Relaxed structures from a DFT study of these cases:
- iodoethane adsorbed on amorphous Al2O3 with 7.2 OH per nm²
- the reaction O-H* + EtI → O-C2H5* + HI (EtI = iodoethane) on amorphous Al2O3 with 7.2 OH per nm²
- the reaction EtI → I* + C2H5* (EtI = iodoethane) on amorphous Al2O3 with 7.2 OH per nm²

They can include metastable forms and reference structures, such as a clean host or a free molecule. Learned potentials proposed many of the starting structures, and made any amorphous part.

A slab (Al36C2H19IO61), relaxed in r2SCAN+rVV10 with the first 52 atoms held:
119
Lattice="10.3634 0 0 -0.0736 10.699 0 0 0 30" pbc="T T F"
H 0.559 4.656 6
H 9.607 0.713 6.198
H 5.632 10.403 6.731
O 0.467 5.129 6.828
O 9.748 10.666 6.761
H 9.216 6.821 7.071
O 5.081 10.394 7.52
H 5.85 3.325 7.611
H 1.074 0.032 7.696
O 8.667 6.339 7.703
O 9.895 2.857 7.856
O 7.309 9.059 7.923
O 7.394 1.112 8.008
O 5.21 2.731 8.013
O 2.407 3.369 8.13
Al 9.449 4.684 8.081
Al 1.776 5.05 8.104
O 2.843 6.349 8.106
Al 8.641 10.293 8.097
O 1.708 0.529 8.281
Al 1.059 2.227 8.485
Al 5.694 1.061 8.626
O 7.882 4.029 8.639
O 9.609 8.793 8.656
Al 8.473 2.212 8.85
Al 5.698 9.097 8.78
Al 8.071 7.672 8.858
O 3.776 9.044 9.201
Al 3.864 3.176 9.336
O 0.419 4.942 9.326
O 9.387 0.712 9.424
Al 3.141 7.388 9.432
O 4.031 1.361 9.509
O 6.329 7.542 9.528
Al 2.936 10.63 9.5
O 5.972 10.427 9.972
Al 6.879 4.149 10.114
O 0.801 2.328 10.245
O 5.134 4.168 10.174
Al 10.305 8.272 10.16
O 1.593 7.613 10.329
O 9.011 7.104 10.36
O 7.605 2.534 10.503
O 2.728 4.054 10.619
Al 0.226 0.58 10.739
O 4.096 6.629 10.674
Al 0.954 4.024 10.782
O 1.936 10.629 10.955
O 7.274 5.504 11.122
Al 5.875 6.843 11.183
O 9.971 9.604 11.252
Al 4.009 4.947 11.604
Al 5.887 10.12 11.641
Al 8.892 5.936 11.702
O 10.051 4.548 11.949
Al 8.017 1.817 12.087
Al 1.987 7.265 12.082
O 9.743 1.32 12.218
O 6.376 8.45 12.194
O 4.388 10.534 12.497
O 6.885 0.558 12.574
O 2.475 5.647 12.567
O 5.232 5.974 12.621
O 0.264 7.416 12.66
Al 2.554 10.393 12.687
O 4.52 3.564 12.762
Al 10.096 9.119 12.897
O 2.731 8.531 13.061
O 7.645 3.123 13.183
O 2.315 1.42 13.334
O 8.608 5.926 13.513
O 0.88 10.221 13.532
Al 0.401 1.2 13.719
Al 3.499 2.588 13.827
Al 6.019 3.334 13.778
Al 9.661 4.357 13.804
Al 7.066 8.506 13.877
Al 5.356 0.232 14.037
O 8.818 8.614 13.965
O 0.303 2.918 14.312
Al 2.265 5.352 14.309
Al 5.128 6.142 14.326
O 5.079 1.91 14.492
O 0.545 5.506 14.533
Al 9.957 7.034 14.462
H 1.226 3.247 14.651
O 2.644 3.743 14.802
O 6.487 7.147 14.81
O 6.634 9.998 14.782
O 6.047 4.716 14.907
O 3.49 6.565 14.881
Al 2.847 8.33 14.932
O 3.917 9.958 14.903
O 9.43 0.919 14.965
Al 7.637 5.628 15.101
O 0.983 8.039 15.173
O 8.653 4.137 15.347
Al 8.045 10.658 15.672
Al 9.151 2.513 15.877
O 8.855 6.736 15.946
H 3.943 10.001 15.877
H 0.831 8.371 16.067
O 7.609 1.56 16.367
H 8.572 7.583 16.351
H 3.691 1.325 16.564
O 3.002 8.618 16.692
O 8.49 9.401 16.787
H 6.897 1.845 16.955
H 2.021 1.373 17.175
H 3.076 3.636 17.192
O 10.189 2.547 17.253
H 3.076 7.873 17.288
C 3.075 1.488 17.449
H 0.038 3.403 17.624
H 8.829 9.64 17.65
C 3.263 2.89 17.959
H 3.322 0.733 18.195
I 5.328 3.269 18.568
H 2.694 3.102 18.86

A slab (Al36C2H19IO61), relaxed in r2SCAN+rVV10 with the first 52 atoms held:
119
Lattice="10.3634 0 0 -0.0736 10.699 0 0 0 30" pbc="T T F"
H 0.559 4.656 6
H 9.607 0.713 6.198
H 5.632 10.403 6.731
O 0.467 5.129 6.828
O 9.748 10.666 6.761
H 9.216 6.821 7.071
O 5.081 10.394 7.52
H 5.85 3.325 7.611
H 1.074 0.032 7.696
O 8.667 6.339 7.703
O 9.895 2.857 7.856
O 7.309 9.059 7.923
O 7.394 1.112 8.008
O 5.21 2.731 8.013
O 2.407 3.369 8.13
Al 9.449 4.684 8.081
Al 1.776 5.05 8.104
O 2.843 6.349 8.106
Al 8.641 10.293 8.097
O 1.708 0.529 8.281
Al 1.059 2.227 8.485
Al 5.694 1.061 8.626
O 7.882 4.029 8.639
O 9.609 8.793 8.656
Al 8.473 2.212 8.85
Al 5.698 9.097 8.78
Al 8.071 7.672 8.858
O 3.776 9.044 9.201
Al 3.864 3.176 9.336
O 0.419 4.942 9.326
O 9.387 0.712 9.424
Al 3.141 7.388 9.432
O 4.031 1.361 9.509
O 6.329 7.542 9.528
Al 2.936 10.63 9.5
O 5.972 10.427 9.972
Al 6.879 4.149 10.114
O 0.801 2.328 10.245
O 5.134 4.168 10.174
Al 10.305 8.272 10.16
O 1.593 7.613 10.329
O 9.011 7.104 10.36
O 7.605 2.534 10.503
O 2.728 4.054 10.619
Al 0.226 0.58 10.739
O 4.096 6.629 10.674
Al 0.954 4.024 10.782
O 1.936 10.629 10.955
O 7.274 5.504 11.122
Al 5.875 6.843 11.183
O 9.971 9.604 11.252
Al 4.009 4.947 11.604
Al 5.885 10.123 11.644
Al 8.892 5.933 11.699
O 10.053 4.546 11.95
Al 8.018 1.816 12.087
Al 1.988 7.266 12.083
O 9.746 1.322 12.221
O 6.371 8.448 12.19
O 4.387 10.53 12.513
O 6.891 0.555 12.57
O 2.479 5.65 12.572
O 5.236 5.97 12.618
O 0.267 7.42 12.659
Al 2.55 10.391 12.683
O 4.519 3.565 12.769
Al 10.093 9.121 12.895
O 2.73 8.534 13.064
O 7.641 3.119 13.186
O 2.316 1.413 13.344
O 8.61 5.926 13.508
O 0.878 10.219 13.533
Al 0.402 1.199 13.725
Al 3.497 2.587 13.833
Al 6.017 3.324 13.786
Al 9.67 4.356 13.806
Al 7.067 8.501 13.869
O 8.817 8.607 13.957
Al 5.35 0.22 14.056
O 0.303 2.915 14.331
Al 2.266 5.355 14.317
Al 5.131 6.135 14.321
O 5.071 1.902 14.495
O 0.544 5.506 14.532
Al 9.957 7.036 14.454
H 1.239 3.25 14.656
O 2.629 3.74 14.797
O 6.488 7.143 14.806
O 6.64 9.988 14.773
O 6.048 4.711 14.915
O 3.5 6.566 14.882
Al 2.836 8.323 14.935
O 3.944 9.906 14.934
O 9.434 0.915 14.973
Al 7.641 5.63 15.092
O 0.979 8.035 15.168
O 8.654 4.144 15.343
Al 8.039 10.659 15.665
Al 9.14 2.518 15.87
O 8.854 6.742 15.942
H 4.007 9.961 15.906
H 0.934 8.15 16.129
O 7.581 1.577 16.317
H 8.564 7.589 16.341
H 3.081 1.162 16.396
O 2.867 8.54 16.726
O 8.439 9.424 16.82
H 6.912 1.729 16.991
H 3.404 7.946 17.25
O 10.1 2.554 17.301
C 2.922 1.611 17.378
H 1.867 1.901 17.44
H 3.534 2.511 17.441
H 9.021 9.645 17.548
H -0.016 3.414 17.643
H 2.604 10.392 18.363
C 3.215 0.63 18.478
I 5.224 10.66 18.458
H 3.084 1.042 19.475

A slab (Al36C2H19IO61), relaxed in r2SCAN+rVV10 with the first 52 atoms held:
119
Lattice="10.3634 0 0 -0.0736 10.699 0 0 0 30" pbc="T T F"
H 0.559 4.656 6
H 9.607 0.713 6.198
H 5.632 10.403 6.731
O 0.467 5.129 6.828
O 9.748 10.666 6.761
H 9.216 6.821 7.071
O 5.081 10.394 7.52
H 5.85 3.325 7.611
H 1.074 0.032 7.696
O 8.667 6.339 7.703
O 9.895 2.857 7.856
O 7.309 9.059 7.923
O 7.394 1.112 8.008
O 5.21 2.731 8.013
O 2.407 3.369 8.13
Al 9.449 4.684 8.081
Al 1.776 5.05 8.104
O 2.843 6.349 8.106
Al 8.641 10.293 8.097
O 1.708 0.529 8.281
Al 1.059 2.227 8.485
Al 5.694 1.061 8.626
O 7.882 4.029 8.639
O 9.609 8.793 8.656
Al 8.473 2.212 8.85
Al 5.698 9.097 8.78
Al 8.071 7.672 8.858
O 3.776 9.044 9.201
Al 3.864 3.176 9.336
O 0.419 4.942 9.326
O 9.387 0.712 9.424
Al 3.141 7.388 9.432
O 4.031 1.361 9.509
O 6.329 7.542 9.528
Al 2.936 10.63 9.5
O 5.972 10.427 9.972
Al 6.879 4.149 10.114
O 0.801 2.328 10.245
O 5.134 4.168 10.174
Al 10.305 8.272 10.16
O 1.593 7.613 10.329
O 9.011 7.104 10.36
O 7.605 2.534 10.503
O 2.728 4.054 10.619
Al 0.226 0.58 10.739
O 4.096 6.629 10.674
Al 0.954 4.024 10.782
O 1.936 10.629 10.955
O 7.274 5.504 11.122
Al 5.875 6.843 11.183
O 9.971 9.604 11.252
Al 4.009 4.947 11.604
Al 5.891 10.119 11.642
Al 8.888 5.94 11.714
O 10.05 4.549 11.952
Al 8.023 1.815 12.085
Al 1.988 7.265 12.081
O 9.748 1.323 12.214
O 6.376 8.448 12.199
O 4.392 10.531 12.501
O 6.888 0.558 12.576
O 2.479 5.648 12.569
O 5.232 5.972 12.615
O 0.263 7.416 12.658
Al 2.556 10.394 12.687
O 4.52 3.558 12.751
Al 10.097 9.12 12.898
O 2.736 8.53 13.063
O 7.659 3.124 13.181
O 2.314 1.424 13.331
O 8.602 5.924 13.534
O 0.882 10.222 13.533
Al 0.403 1.202 13.713
Al 3.502 2.589 13.827
Al 6.024 3.334 13.755
Al 9.643 4.356 13.809
Al 7.069 8.496 13.882
Al 5.357 0.231 14.04
O 8.819 8.621 13.966
O 0.301 2.915 14.329
Al 2.267 5.347 14.308
Al 5.14 6.141 14.315
O 5.085 1.912 14.487
O 0.547 5.498 14.53
Al 9.957 7.025 14.453
H 1.224 3.248 14.658
O 2.653 3.742 14.809
O 6.488 7.144 14.824
O 6.633 9.993 14.79
O 9.412 0.921 14.94
O 6.036 4.703 14.89
O 3.499 6.56 14.882
Al 2.853 8.329 14.932
O 3.902 9.977 14.909
Al 7.626 5.62 15.201
O 0.991 8.034 15.164
O 8.66 4.127 15.363
Al 8.056 10.645 15.663
Al 9.179 2.507 15.879
H 3.918 10.042 15.88
O 8.893 6.755 15.952
H 0.828 8.369 16.054
O 7.629 1.548 16.395
H 8.608 7.6 16.358
O 3.012 8.61 16.693
H 5.035 2.896 16.808
O 8.505 9.411 16.801
H 4.233 5.252 17.042
H 7.058 1.76 17.134
O 10.187 2.489 17.272
H 3.027 7.867 17.295
H 3.455 2.928 17.576
H 0.185 3.314 17.59
H 8.975 9.666 17.596
C 4.506 3.204 17.71
C 4.589 4.694 17.904
I 6.645 5.373 18.161
H 4.895 2.664 18.575
H 4.096 5.044 18.808

A slab (Al36C2H19IO61), relaxed in r2SCAN+rVV10 with the first 52 atoms held:
119
Lattice="10.3634 0 0 -0.0736 10.699 0 0 0 30" pbc="T T F"
H 0.559 4.656 6
H 9.607 0.713 6.198
H 5.632 10.403 6.731
O 0.467 5.129 6.828
O 9.748 10.666 6.761
H 9.216 6.821 7.071
O 5.081 10.394 7.52
H 5.85 3.325 7.611
H 1.074 0.032 7.696
O 8.667 6.339 7.703
O 9.895 2.857 7.856
O 7.309 9.059 7.923
O 7.394 1.112 8.008
O 5.21 2.731 8.013
O 2.407 3.369 8.13
Al 9.449 4.684 8.081
Al 1.776 5.05 8.104
O 2.843 6.349 8.106
Al 8.641 10.293 8.097
O 1.708 0.529 8.281
Al 1.059 2.227 8.485
Al 5.694 1.061 8.626
O 7.882 4.029 8.639
O 9.609 8.793 8.656
Al 8.473 2.212 8.85
Al 5.698 9.097 8.78
Al 8.071 7.672 8.858
O 3.776 9.044 9.201
Al 3.864 3.176 9.336
O 0.419 4.942 9.326
O 9.387 0.712 9.424
Al 3.141 7.388 9.432
O 4.031 1.361 9.509
O 6.329 7.542 9.528
Al 2.936 10.63 9.5
O 5.972 10.427 9.972
Al 6.879 4.149 10.114
O 0.801 2.328 10.245
O 5.134 4.168 10.174
Al 10.305 8.272 10.16
O 1.593 7.613 10.329
O 9.011 7.104 10.36
O 7.605 2.534 10.503
O 2.728 4.054 10.619
Al 0.226 0.58 10.739
O 4.096 6.629 10.674
Al 0.954 4.024 10.782
O 1.936 10.629 10.955
O 7.274 5.504 11.122
Al 5.875 6.843 11.183
O 9.971 9.604 11.252
Al 4.009 4.947 11.604
Al 5.891 10.124 11.644
Al 8.888 5.938 11.713
O 10.05 4.548 11.952
Al 8.028 1.814 12.083
Al 1.988 7.263 12.082
O 9.751 1.32 12.217
O 6.375 8.449 12.195
O 4.392 10.532 12.506
O 6.893 0.56 12.574
O 2.477 5.646 12.569
O 5.232 5.969 12.612
O 4.525 3.551 12.744
O 0.267 7.421 12.666
Al 2.555 10.391 12.69
Al 10.093 9.123 12.897
O 2.738 8.528 13.061
O 7.668 3.122 13.184
O 2.311 1.423 13.329
O 8.603 5.925 13.532
O 0.882 10.217 13.535
Al 0.405 1.197 13.719
Al 6.028 3.325 13.75
Al 3.5 2.588 13.82
Al 9.64 4.355 13.811
Al 7.067 8.499 13.877
O 8.817 8.623 13.964
Al 5.343 0.23 14.052
O 0.295 2.912 14.334
Al 2.266 5.349 14.312
Al 5.142 6.136 14.313
O 5.079 1.914 14.493
O 0.545 5.495 14.532
Al 9.961 7.028 14.456
H 1.217 3.246 14.664
O 2.653 3.741 14.801
O 6.489 7.145 14.816
O 6.624 9.991 14.787
O 6.046 4.699 14.875
O 3.506 6.558 14.877
Al 2.85 8.32 14.928
O 3.883 9.98 14.911
O 9.419 0.915 14.954
Al 7.629 5.626 15.189
O 1 8.026 15.178
O 8.657 4.133 15.37
Al 8.046 10.649 15.663
Al 9.177 2.51 15.878
H 3.856 10.047 15.883
O 8.885 6.763 15.953
H 0.937 8.151 16.136
H 8.597 7.613 16.347
O 7.604 1.563 16.364
H 4.945 3.714 16.747
O 2.962 8.555 16.708
O 8.444 9.419 16.822
H 7.048 1.753 17.118
H 3.483 7.942 17.226
O 10.184 2.492 17.272
H 3.242 5.483 17.328
H 9.055 9.643 17.526
H 0.009 3.321 17.711
H 2.653 3.868 17.714
C 4.763 4.02 17.774
C 3.399 4.624 17.98
I 6.368 5.456 18.138
H 4.976 3.21 18.468
H 3.239 4.929 19.014

A slab (Al36C2H19IO61), relaxed in r2SCAN+rVV10 with the first 52 atoms held:
119
Lattice="10.3634 0 0 -0.0736 10.699 0 0 0 30" pbc="T T F"
H 0.559 4.656 6
H 9.607 0.713 6.198
H 5.632 10.403 6.731
O 0.467 5.129 6.828
O 9.748 10.666 6.761
H 9.216 6.821 7.071
O 5.081 10.394 7.52
H 5.85 3.325 7.611
H 1.074 0.032 7.696
O 8.667 6.339 7.703
O 9.895 2.857 7.856
O 7.309 9.059 7.923
O 7.394 1.112 8.008
O 5.21 2.731 8.013
O 2.407 3.369 8.13
Al 9.449 4.684 8.081
Al 1.776 5.05 8.104
O 2.843 6.349 8.106
Al 8.641 10.293 8.097
O 1.708 0.529 8.281
Al 1.059 2.227 8.485
Al 5.694 1.061 8.626
O 7.882 4.029 8.639
O 9.609 8.793 8.656
Al 8.473 2.212 8.85
Al 5.698 9.097 8.78
Al 8.071 7.672 8.858
O 3.776 9.044 9.201
Al 3.864 3.176 9.336
O 0.419 4.942 9.326
O 9.387 0.712 9.424
Al 3.141 7.388 9.432
O 4.031 1.361 9.509
O 6.329 7.542 9.528
Al 2.936 10.63 9.5
O 5.972 10.427 9.972
Al 6.879 4.149 10.114
O 0.801 2.328 10.245
O 5.134 4.168 10.174
Al 10.305 8.272 10.16
O 1.593 7.613 10.329
O 9.011 7.104 10.36
O 7.605 2.534 10.503
O 2.728 4.054 10.619
Al 0.226 0.58 10.739
O 4.096 6.629 10.674
Al 0.954 4.024 10.782
O 1.936 10.629 10.955
O 7.274 5.504 11.122
Al 5.875 6.843 11.183
O 9.971 9.604 11.252
Al 4.009 4.947 11.604
Al 5.888 10.129 11.648
Al 8.892 5.935 11.7
O 10.05 4.545 11.949
Al 8.022 1.817 12.086
Al 1.985 7.265 12.082
O 9.748 1.324 12.215
O 6.368 8.448 12.191
O 4.388 10.529 12.519
O 6.9 0.557 12.569
O 2.476 5.648 12.567
O 5.232 5.97 12.621
O 0.261 7.414 12.658
Al 2.549 10.386 12.685
O 4.529 3.56 12.757
Al 10.088 9.116 12.896
O 2.732 8.528 13.067
O 7.651 3.123 13.188
O 2.311 1.412 13.333
O 8.604 5.919 13.512
O 0.877 10.214 13.529
Al 0.399 1.193 13.717
Al 3.497 2.586 13.808
Al 6.021 3.321 13.784
Al 9.654 4.349 13.804
Al 7.058 8.499 13.87
O 8.809 8.605 13.956
Al 5.324 0.216 14.076
O 0.294 2.908 14.323
Al 2.258 5.351 14.308
Al 5.124 6.133 14.324
O 5.064 1.906 14.498
O 0.538 5.499 14.529
Al 9.95 7.028 14.456
H 1.225 3.244 14.647
O 2.629 3.734 14.776
O 6.483 7.139 14.808
O 6.622 9.985 14.777
O 6.043 4.706 14.918
O 3.489 6.558 14.885
Al 2.832 8.322 14.94
O 3.894 9.949 14.941
O 9.431 0.904 14.958
Al 7.637 5.624 15.099
O 0.971 8.032 15.165
O 8.653 4.135 15.357
Al 8.035 10.654 15.657
Al 9.16 2.504 15.864
O 8.85 6.738 15.944
H 3.936 9.997 15.917
H 0.878 8.257 16.1
O 7.599 1.569 16.326
H 8.562 7.588 16.34
H 3.018 1.56 16.543
O 2.918 8.577 16.711
O 8.448 9.408 16.796
H 6.873 1.746 16.937
O 10.2 2.49 17.241
H 4.04 3.718 17.331
H 3.174 7.861 17.29
H 2.283 3.764 17.476
C 3.065 1.81 17.6
H 8.956 9.643 17.573
H 10.28 3.29 17.759
C 3.189 3.286 17.859
H 2.237 1.341 18.122
I 4.826 0.732 18.312
H 3.282 3.498 18.924

A slab (Al36C2H19IO61), relaxed in r2SCAN+rVV10 with the first 52 atoms held:
119
Lattice="10.3634 0 0 -0.0736 10.699 0 0 0 30" pbc="T T F"
H 0.559 4.656 6
H 9.607 0.713 6.198
H 5.632 10.403 6.731
O 0.467 5.129 6.828
O 9.748 10.666 6.761
H 9.216 6.821 7.071
O 5.081 10.394 7.52
H 5.85 3.325 7.611
H 1.074 0.032 7.696
O 8.667 6.339 7.703
O 9.895 2.857 7.856
O 7.309 9.059 7.923
O 7.394 1.112 8.008
O 5.21 2.731 8.013
O 2.407 3.369 8.13
Al 9.449 4.684 8.081
Al 1.776 5.05 8.104
O 2.843 6.349 8.106
Al 8.641 10.293 8.097
O 1.708 0.529 8.281
Al 1.059 2.227 8.485
Al 5.694 1.061 8.626
O 7.882 4.029 8.639
O 9.609 8.793 8.656
Al 8.473 2.212 8.85
Al 5.698 9.097 8.78
Al 8.071 7.672 8.858
O 3.776 9.044 9.201
Al 3.864 3.176 9.336
O 0.419 4.942 9.326
O 9.387 0.712 9.424
Al 3.141 7.388 9.432
O 4.031 1.361 9.509
O 6.329 7.542 9.528
Al 2.936 10.63 9.5
O 5.972 10.427 9.972
Al 6.879 4.149 10.114
O 0.801 2.328 10.245
O 5.134 4.168 10.174
Al 10.305 8.272 10.16
O 1.593 7.613 10.329
O 9.011 7.104 10.36
O 7.605 2.534 10.503
O 2.728 4.054 10.619
Al 0.226 0.58 10.739
O 4.096 6.629 10.674
Al 0.954 4.024 10.782
O 1.936 10.629 10.955
O 7.274 5.504 11.122
Al 5.875 6.843 11.183
O 9.971 9.604 11.252
Al 4.009 4.947 11.604
Al 5.893 10.117 11.64
Al 8.89 5.939 11.713
O 10.05 4.545 11.953
Al 8.021 1.816 12.086
Al 1.986 7.263 12.079
O 9.747 1.324 12.215
O 6.378 8.446 12.195
O 4.392 10.529 12.493
O 6.886 0.557 12.578
O 2.479 5.648 12.568
O 5.23 5.977 12.62
O 0.256 7.413 12.645
Al 2.556 10.395 12.687
O 4.521 3.561 12.758
Al 10.099 9.12 12.896
O 2.73 8.531 13.059
O 7.656 3.121 13.187
O 2.313 1.425 13.327
O 8.599 5.924 13.53
O 0.882 10.223 13.535
Al 0.402 1.204 13.714
Al 3.5 2.589 13.829
Al 6.024 3.336 13.768
Al 9.644 4.356 13.811
Al 7.066 8.49 13.877
Al 5.355 0.235 14.029
O 8.814 8.629 13.959
O 0.295 2.912 14.346
Al 2.269 5.351 14.311
Al 5.134 6.138 14.324
Al 9.951 7.022 14.436
O 5.08 1.909 14.492
O 0.549 5.505 14.523
H 1.235 3.251 14.656
O 2.63 3.737 14.797
O 6.483 7.148 14.835
O 6.618 9.983 14.786
O 9.416 0.908 14.942
O 6.042 4.708 14.893
O 3.49 6.575 14.883
Al 2.835 8.34 14.93
O 3.887 9.985 14.896
Al 7.63 5.619 15.209
O 0.967 8.047 15.151
O 8.661 4.13 15.365
Al 8.04 10.651 15.646
Al 9.178 2.506 15.873
O 8.901 6.764 15.928
H 0.712 8.559 15.927
H 3.84 10.134 15.854
O 7.609 1.558 16.352
H 8.629 7.594 16.365
O 2.985 8.655 16.687
O 8.466 9.422 16.808
H 6.915 1.822 16.954
O 10.117 2.458 17.309
H 2.577 8.043 17.3
H 6.183 7.964 17.35
H 4.707 6.978 17.384
H 0.317 3.192 17.55
H 8.905 9.697 17.615
C 5.556 7.322 17.964
I 6.776 5.529 18.233
H 4.543 8.807 19.071
C 5.173 7.938 19.282
H 6.047 8.271 19.841
H 4.605 7.248 19.907

A slab (Al36C2H18O61), relaxed in r2SCAN+rVV10 with the first 52 atoms held:
117
Lattice="10.3634 0 0 -0.0736 10.699 0 0 0 30" pbc="T T F"
H 0.559 4.656 6
H 9.607 0.713 6.198
H 5.632 10.403 6.731
O 0.467 5.129 6.828
O 9.748 10.666 6.761
H 9.216 6.821 7.071
O 5.081 10.394 7.52
H 5.85 3.325 7.611
H 1.074 0.032 7.696
O 8.667 6.339 7.703
O 9.895 2.857 7.856
O 7.309 9.059 7.923
O 7.394 1.112 8.008
O 5.21 2.731 8.013
O 2.407 3.369 8.13
Al 9.449 4.684 8.081
Al 1.776 5.05 8.104
O 2.843 6.349 8.106
Al 8.641 10.293 8.097
O 1.708 0.529 8.281
Al 1.059 2.227 8.485
Al 5.694 1.061 8.626
O 7.882 4.029 8.639
O 9.609 8.793 8.656
Al 8.473 2.212 8.85
Al 5.698 9.097 8.78
Al 8.071 7.672 8.858
O 3.776 9.044 9.201
Al 3.864 3.176 9.336
O 0.419 4.942 9.326
O 9.387 0.712 9.424
Al 3.141 7.388 9.432
O 4.031 1.361 9.509
O 6.329 7.542 9.528
Al 2.936 10.63 9.5
O 5.972 10.427 9.972
Al 6.879 4.149 10.114
O 0.801 2.328 10.245
O 5.134 4.168 10.174
Al 10.305 8.272 10.16
O 1.593 7.613 10.329
O 9.011 7.104 10.36
O 7.605 2.534 10.503
O 2.728 4.054 10.619
Al 0.226 0.58 10.739
O 4.096 6.629 10.674
Al 0.954 4.024 10.782
O 1.936 10.629 10.955
O 7.274 5.504 11.122
Al 5.875 6.843 11.183
O 9.971 9.604 11.252
Al 4.009 4.947 11.604
Al 5.878 10.122 11.642
Al 8.893 5.928 11.705
O 10.066 4.554 11.955
Al 8.006 1.817 12.093
Al 1.992 7.277 12.08
O 9.726 1.312 12.203
O 6.367 8.453 12.194
O 4.38 10.545 12.501
O 6.87 0.557 12.584
O 2.479 5.651 12.567
O 5.236 5.974 12.619
O 0.282 7.436 12.669
Al 2.546 10.398 12.686
O 4.493 3.601 12.81
Al 10.098 9.139 12.901
O 2.75 8.53 13.067
O 7.608 3.121 13.178
O 2.299 1.442 13.299
O 8.625 5.929 13.513
O 0.89 10.238 13.524
Al 0.375 1.224 13.718
Al 3.505 2.548 13.797
Al 6.014 3.341 13.81
Al 9.7 4.347 13.83
Al 7.072 8.514 13.873
Al 5.358 0.232 14.04
O 8.821 8.612 13.954
Al 2.259 5.395 14.299
Al 5.145 6.151 14.322
O 0.214 2.888 14.358
O 5.057 1.911 14.5
O 0.558 5.525 14.54
Al 9.956 7.051 14.454
O 2.583 3.714 14.805
O 6.5 7.15 14.804
O 6.618 9.989 14.791
O 9.426 0.837 14.949
H 1.628 3.34 14.858
O 6.04 4.724 14.934
O 3.501 6.55 14.882
Al 2.855 8.343 14.935
O 3.885 9.997 14.909
Al 7.656 5.633 15.103
O 0.996 8.047 15.177
O 8.652 4.161 15.363
Al 8.025 10.667 15.688
Al 9.251 2.511 15.77
O 8.863 6.763 15.943
H 3.905 10.063 15.88
H 0.866 8.319 16.094
O 7.596 1.614 16.272
H 8.568 7.606 16.347
O 3.036 8.59 16.691
O 8.401 9.423 16.841
H 6.977 1.884 16.949
H 0.647 5.048 17.035
O 10.176 2.46 17.223
H 3.082 7.838 17.28
H 8.961 9.65 17.585
H 1.901 4.03 17.78
C 0.925 4.495 17.936
C 10.245 3.43 18.234
H 9.269 3.924 18.383
H 1.005 5.204 18.765
H 0.127 2.931 19.181

A slab (Al36H14O61), relaxed in r2SCAN+rVV10 with the first 52 atoms held:
111
Lattice="10.3634 0 0 -0.0736 10.699 0 0 0 30" pbc="T T F"
H 0.559 4.656 6
H 9.607 0.713 6.199
H 5.632 10.403 6.731
O 0.467 5.129 6.829
O 9.748 10.666 6.761
H 9.216 6.821 7.071
O 5.081 10.394 7.52
H 5.85 3.325 7.611
H 1.074 0.032 7.696
O 8.667 6.339 7.703
O 9.895 2.857 7.856
O 7.309 9.059 7.923
O 7.394 1.112 8.008
O 5.21 2.731 8.013
O 2.407 3.369 8.13
Al 9.449 4.684 8.081
Al 1.776 5.05 8.104
O 2.843 6.349 8.106
Al 8.641 10.293 8.097
O 1.708 0.529 8.281
Al 1.059 2.227 8.485
Al 5.694 1.061 8.626
O 7.882 4.029 8.639
O 9.609 8.793 8.656
Al 8.473 2.212 8.85
Al 5.698 9.097 8.78
Al 8.071 7.672 8.858
O 3.776 9.044 9.201
Al 3.864 3.176 9.336
O 0.419 4.942 9.326
O 9.387 0.712 9.424
Al 3.141 7.388 9.432
O 4.031 1.361 9.509
O 6.329 7.542 9.528
Al 2.936 10.63 9.5
O 5.972 10.427 9.972
Al 6.879 4.149 10.114
O 0.801 2.328 10.245
O 5.134 4.168 10.174
Al 10.305 8.272 10.16
O 1.593 7.613 10.329
O 9.011 7.104 10.36
O 7.605 2.534 10.503
O 2.728 4.054 10.619
Al 0.226 0.58 10.739
O 4.096 6.629 10.674
Al 0.954 4.024 10.781
O 1.936 10.629 10.955
O 7.274 5.504 11.122
Al 5.875 6.843 11.183
O 9.971 9.604 11.252
Al 4.009 4.947 11.604
Al 5.871 10.117 11.639
Al 8.894 5.925 11.704
O 10.066 4.55 11.953
Al 8.006 1.816 12.093
Al 1.995 7.279 12.082
O 9.726 1.308 12.206
O 6.369 8.456 12.197
O 4.378 10.55 12.502
O 6.859 0.558 12.582
O 2.482 5.655 12.571
O 5.237 5.975 12.621
O 0.283 7.431 12.665
Al 2.546 10.397 12.679
O 4.495 3.598 12.806
Al 10.1 9.135 12.899
O 2.741 8.54 13.07
O 7.608 3.118 13.177
O 2.308 1.429 13.318
O 8.626 5.921 13.511
O 0.89 10.232 13.528
Al 0.376 1.219 13.724
Al 3.511 2.548 13.801
Al 6.015 3.345 13.81
Al 9.702 4.338 13.83
Al 7.081 8.516 13.876
Al 5.397 0.238 14.024
O 8.829 8.599 13.95
Al 2.262 5.409 14.306
Al 5.149 6.162 14.325
O 0.225 2.885 14.357
Al 9.954 7.038 14.442
O 5.065 1.909 14.498
O 0.557 5.511 14.547
H 1.625 3.345 14.83
O 2.585 3.72 14.799
O 6.509 7.153 14.805
O 6.658 10.001 14.79
O 6.04 4.728 14.93
O 3.507 6.572 14.879
Al 2.85 8.346 14.947
O 3.992 9.917 14.918
O 9.433 0.837 14.954
Al 7.659 5.628 15.106
O 0.997 8.013 15.179
O 8.653 4.15 15.359
Al 8.048 10.662 15.708
Al 9.263 2.511 15.788
O 8.87 6.755 15.942
H 4.102 9.922 15.883
H 0.953 7.995 16.145
O 7.629 1.603 16.316
H 8.574 7.599 16.342
O 2.994 8.476 16.729
O 8.408 9.409 16.855
H 7.078 1.858 17.056
O 10.185 2.435 17.246
H 2.564 9.171 17.23
H 0.148 3.238 17.65
H 8.969 9.62 17.602
